Trigonal Fr2Ni2Br3Cl3 from first principles

Fr2Ni2Br3Cl3 was modelled from FrPdBr3 (Pm-3m; itself a constructed crystal) by making a 1 + 1 superlattice of Br and Cl (111) planes (on the ordered crystal's own axes), then replacing Pd by Ni.

r2SCAN: meta-GGA DFT (VASP), gave the structure
HSE06: hybrid DFT (VASP), at the r2SCAN geometry
PBEsol: plane-wave DFT (VASP), relaxed for itself
PBEsol+SOC: plane-wave DFT (VASP), at the r2SCAN geometry

Computing times, on virtual CPUs of a shared Intel Xeon server
Method | k-points | One run
r2SCAN (VASP) | 5×5×5 | 4.5 min on 12 CPUs
PBEsol (VASP) | 5×5×5 | 4.2 min on 2 CPUs
PBEsol+SOC (VASP) | 5×5×5 | 6.5 min on 4 CPUs
HSE06 (VASP) | 3×3×3 | 11 min on 16 CPUs
One run is the wall time to compute the 10-atom cell from scratch, at fixed geometry with those k-points, plus any analysis of its bands, orbitals and charges, which differs between methods.

The formation energy's elemental references include the Br2 molecule. The density of states is a broadened average over interpolated bands, and can be 20% or more from the value at the Fermi level itself. The spins were started parallel, and another order may lie lower.

The crystal is trigonal (R-3m). Its primitive cell in fractional coordinates:
a, b, c = 7.275, 7.275, 7.273 Å; α, β, γ = 120.01°, 59.99°, 120°
Cl 0.5 0.5 0
Cl 0.5 0 0
Cl 0 0.5 0
Br 0 0 0.5
Br 0 0.5 0.5
Br 0.5 0 0.5
Ni 0.2561 0.7439 0.2316
Ni 0.7439 0.2561 0.7684
Fr 0 0 0
Fr 0.5 0.5 0.5

Property | Method and value
Band gap (eV) | r2SCAN gives 0.57, HSE06 gives 2.02, PBEsol gives 0.00, PBEsol+SOC gives 0.00
Formation energy (eV/atom) | r2SCAN gives −1.309
Spin moment per atom (μB) | r2SCAN gives 0.40, HSE06 gives 0.40, PBEsol gives 0.07, PBEsol+SOC gives 0.11
Volume per atom (Å³) | r2SCAN gives 27.22
Density of states at E_F (states/eV per atom) | PBEsol gives 0.43, PBEsol+SOC gives 0.64

In r2SCAN the valence edge is mainly Br p; the conduction edge is mainly Ni d.